Relaxed structures: Zn0.3125Cd0.6875Se/MgSe0.75Te0.25 on Zn0.375Cd0.625Se(001)

Each layer is strained to the substrate's lattice, and an alloy is one quasirandom cell.

Bulk MgSe0.75Te0.25, strained in its (001) plane (16 Mg, 12 Se and 4 Te atoms), relaxed in r2SCAN+rVV10:
32
Lattice="8.4004 0 0 0 8.4004 0 0 0 12.4302" pbc="T T T"
Mg 0.132 4.18 0.685
Mg 4.065 4.22 0.691
Mg 0.029 0.004 0.795
Mg 4.172 0.02 0.805
Se 2.089 0.026 2.313
Se 6.312 0.034 2.281
Se 2.09 4.174 2.309
Te 6.307 4.172 2.279
Mg 1.996 6.3 3.737
Mg 2.099 2.099 3.842
Mg 6.411 6.412 3.851
Mg 6.299 1.993 3.968
Se 0.048 2.091 5.399
Se 4.152 2.071 5.403
Se 0.048 6.312 5.398
Te 4.161 6.284 5.407
Mg 0.14 0.001 6.898
Mg 0.086 4.201 6.897
Mg 4.106 0.086 7.021
Mg 4.083 4.063 7.023
Se 2.085 0.022 8.568
Te 6.352 0.012 8.579
Se 2.054 4.196 8.576
Te 6.319 4.186 8.593
Mg 2.073 2.098 10.078
Mg 2.1 6.327 10.063
Mg 6.304 6.305 10.325
Mg 6.301 2.097 10.352
Se 0.073 2.063 11.69
Se 4.112 2.087 11.683
Se 0.08 6.322 11.691
Se 4.125 6.348 11.683

A superlattice of the two layers (15 Cd, 24 Mg, 42 Se, 6 Te and 9 Zn atoms), relaxed in r2SCAN:
96
Lattice="8.4004 0 0 0 8.4004 0 0 0 36.6428" pbc="T T T"
Zn 8.389 0.031 0.629
Zn 8.356 4.157 0.597
Zn 4.205 0.106 0.702
Cd 4.24 4.095 0.654
Se 2.079 0.031 1.967
Se 1.969 4.186 2.004
Se 6.315 0.12 2.056
Se 6.425 4.087 2.142
Cd 2.079 6.317 3.546
Cd 2.063 2.098 3.601
Zn 6.336 2.078 3.578
Cd 6.314 6.328 3.584
Se 4.307 2.106 5.015
Se 8.285 2.091 5.085
Se 0.019 6.297 5.19
Se 4.174 6.297 5.152
Cd 0.013 0.031 6.724
Cd 4.172 0.049 6.695
Cd 0.014 4.156 6.738
Cd 4.176 4.153 6.709
Se 6.291 0.001 8.264
Se 6.288 4.205 8.294
Se 2.09 0.118 8.358
Se 2.101 4.079 8.388
Zn 2.074 2.081 9.858
Cd 6.322 2.089 9.861
Cd 2.072 6.312 9.855
Cd 6.327 6.317 9.862
Se 4.091 2.006 11.281
Se 0.103 2.107 11.373
Se 4.208 6.411 11.416
Se 8.389 6.293 11.513
Zn 8.398 0.045 12.775
Zn 4.205 0.053 12.772
Zn 0.007 4.154 12.802
Cd 4.205 4.165 12.804
Se 2.104 0.013 14.078
Se 6.301 0.134 14.146
Se 1.991 4.205 14.234
Se 6.415 4.083 14.268
Cd 2.106 2.049 15.743
Zn 6.326 2.073 15.706
Cd 6.327 6.344 15.675
Cd 2.083 6.371 15.735
Se 8.295 2.047 17.199
Se 4.33 2.068 17.192
Se 4.217 6.341 17.293
Se 8.392 6.35 17.339
Mg 0.069 4.155 18.643
Mg 4.146 4.18 18.66
Mg 4.249 0.029 18.793
Mg 8.368 0.048 18.804
Se 2.102 0.048 20.235
Se 2.096 4.15 20.208
Se 6.315 0.041 20.349
Te 6.32 4.168 20.33
Mg 2.003 6.294 21.645
Mg 2.105 2.103 21.794
Mg 6.419 6.409 21.887
Mg 6.307 2 22.013
Se 0.08 2.088 23.399
Se 4.133 2.085 23.396
Se 0.091 6.314 23.379
Te 4.13 6.306 23.38
Mg 0.121 4.205 24.883
Mg 0.141 8.397 24.902
Mg 4.079 0.101 25.01
Mg 4.084 4.089 24.993
Se 2.079 0.012 26.58
Te 6.334 0.008 26.565
Se 2.074 4.185 26.573
Te 6.329 4.19 26.562
Mg 2.091 2.09 28.081
Mg 2.106 6.307 28.061
Mg 6.299 2.102 28.328
Mg 6.297 6.296 28.313
Se 0.075 2.085 29.672
Se 4.119 2.076 29.695
Se 0.079 6.311 29.67
Se 4.123 6.319 29.688
Mg 0.139 4.189 31.119
Mg 4.052 4.202 31.149
Mg 0.039 0.007 31.173
Mg 4.155 8.393 31.237
Se 6.332 0.018 32.647
Se 2.059 0.003 32.745
Te 6.312 4.175 32.709
Se 2.077 4.181 32.789
Mg 1.952 6.31 34.236
Mg 6.454 6.43 34.247
Mg 6.319 1.959 34.334
Mg 2.063 2.07 34.288
Se 4.184 1.967 35.744
Se 8.396 2.078 35.849
Te 4.21 6.416 35.789
Se 8.389 6.313 35.917
